Relaxed point defects in Hf3O3N2 (Cmcm)

Each is one defect in a periodic cell, named by the atoms that it adds and removes. Nearby atoms may have rearranged, and its site needn't be the most stable one. Unless it was free, the lattice is the bulk crystal's, which may come from another functional.

Mn in place of one Hf atom (Hf59MnN40O60, atomic moments summing to 2.9 μB), relaxed in r2SCAN:
160
Lattice="8.063 10.5097 0 -8.063 0 -10.5352 -4.0315 10.5097 10.5352" pbc="T T T"
N -2.014 8.418 -9.697
O -0.002 10.983 -9.279
Hf -8.064 2.04 -7.919
O -6.058 2.67 -7.891
Hf -2.002 7.285 -7.887
O -4.028 7.898 -7.89
O 0 7.934 -7.897
O -6.077 5.704 -6.481
O -2.004 5.727 -6.476
O -4.023 10.969 -6.482
O 0.003 11.08 -6.409
N -4.042 3.158 -6.084
N -6.047 8.407 -6.09
N -2.008 8.434 -6.087
N -8.063 3.116 -6.03
Hf -2.019 3.751 -5.859
Hf -4.029 8.997 -5.863
Hf -6.04 3.732 -5.846
Hf 0 9.068 -5.8
Hf -2.023 14.239 -5.843
Mn 0.002 12.1 -4.824
Hf -4.059 1.501 -4.662
Hf -6.046 6.762 -4.662
Hf -2.006 6.785 -4.657
Hf -4.002 12.006 -4.659
N -1.93 12.555 -4.462
N 1.929 12.555 -4.466
N -2.03 2.094 -4.436
N -8.063 7.346 -4.425
N -4.029 7.349 -4.43
N 0 7.409 -4.426
O -6.024 4.782 -4.044
O -2.009 4.804 -4.044
O -4.042 10.047 -4.045
O 0 10.148 -4.041
O 4.044 10.052 -4.046
O -2.04 15.292 -4.042
O -4.055 2.592 -2.658
O -4.009 13.098 -2.655
O -0.007 2.618 -2.629
Hf -2.033 3.242 -2.639
O -10.079 7.865 -2.627
O -6.048 7.86 -2.628
O -2.013 7.898 -2.63
O 2.014 7.9 -2.629
Hf -8.062 8.494 -2.625
Hf -4.031 8.498 -2.626
Hf 4.033 8.502 -2.627
Hf 0 8.586 -2.643
Hf -6.029 13.744 -2.635
Hf -1.973 13.734 -2.632
Hf 1.971 13.734 -2.634
O -0.001 13.212 -2.529
O -6.043 4.789 -1.216
O -2.022 4.806 -1.222
O 2.012 4.809 -1.218
O -8.061 10.054 -1.212
O -4.037 10.051 -1.21
O -0.001 10.078 -1.188
O 4.037 10.053 -1.21
O -6.038 15.308 -1.216
O -2.02 15.302 -1.213
N -2.018 2.11 -0.834
N -8.062 7.353 -0.822
N -4.027 7.355 -0.826
N 0.001 7.391 -0.838
N 4.029 7.358 -0.826
N -6.045 12.613 -0.83
N -2.025 12.611 -0.811
N 2.027 12.609 -0.813
N -4.031 17.871 -0.822
Hf -0.003 1.525 -0.599
Hf -6.043 6.761 -0.597
Hf -2.003 6.785 -0.605
Hf 2.004 6.787 -0.603
Hf -8.062 12.027 -0.6
Hf -4.029 12.019 -0.594
Hf -0.001 12.043 -0.599
Hf 4.031 12.022 -0.597
Hf -6.048 17.279 -0.593
Hf -2.016 17.272 -0.592
Hf -2.023 3.761 0.595
Hf 2.021 3.761 0.596
Hf -8.063 9.002 0.608
Hf -4.034 9 0.609
Hf 0 9.017 0.616
Hf 4.035 9.002 0.609
Hf -6.044 14.262 0.604
Hf -2.02 14.262 0.611
Hf 2.019 14.258 0.608
Hf -4.03 19.511 0.61
N -0.001 3.174 0.835
N -6.049 8.412 0.84
N -2.016 8.421 0.843
N 2.017 8.422 0.844
N -8.065 13.675 0.835
N -4.036 13.669 0.843
N 0.001 13.683 0.849
N 4.037 13.672 0.842
N -2.016 18.929 0.837
O -2.003 5.725 1.217
O 2.005 5.726 1.218
O -8.067 10.979 1.224
O -4.033 10.972 1.229
O 0 10.982 1.242
O 4.04 10.976 1.227
O -6.041 16.231 1.228
O -2.027 16.235 1.231
O 2.021 16.228 1.226
Hf -6.048 7.27 2.642
Hf -2.012 7.27 2.64
Hf 2.015 7.271 2.64
O -4.029 7.896 2.643
O 0.001 7.903 2.645
Hf -8.066 12.532 2.636
Hf -4.034 12.528 2.643
Hf 0 12.531 2.644
Hf 4.037 12.528 2.64
O -6.055 13.16 2.644
O -2.018 13.159 2.648
O 2.025 13.154 2.649
O 6.06 13.179 2.647
Hf -2.029 17.798 2.648
O -0.004 18.412 2.645
O -1.986 5.703 4.055
O -8.069 10.974 4.051
O -4.032 10.972 4.058
O -0.001 10.971 4.062
O -2.031 16.241 4.06
O 2.021 16.221 4.057
N -6.046 8.412 4.444
N -2.016 8.409 4.445
N -4.036 13.674 4.445
N -2.023 18.948 4.449
N 0.002 13.675 4.451
N 4.043 13.661 4.455
Hf -4.031 8.999 4.675
Hf 0 8.998 4.677
Hf 2.02 14.248 4.678
Hf -2.018 14.265 4.674
Hf -0.002 19.511 4.671
Hf -2.014 6.762 5.874
Hf -4.037 12.027 5.875
Hf 0.003 12.024 5.877
Hf -2.024 17.298 5.879
Hf 2.016 17.276 5.876
N -2.018 12.615 6.105
N 2.03 12.594 6.103
N -0.002 17.864 6.106
N 4.033 17.863 6.109
O -4.031 10.055 6.495
O -0.002 10.05 6.496
O -2.03 15.32 6.492
O 2.023 15.302 6.493
O 0.005 13.131 7.903
Hf -2.016 13.761 7.901
O 2.018 18.378 7.908
Hf 4.033 19.01 7.909
O -4.032 10.063 9.333
N -2.018 12.617 9.704
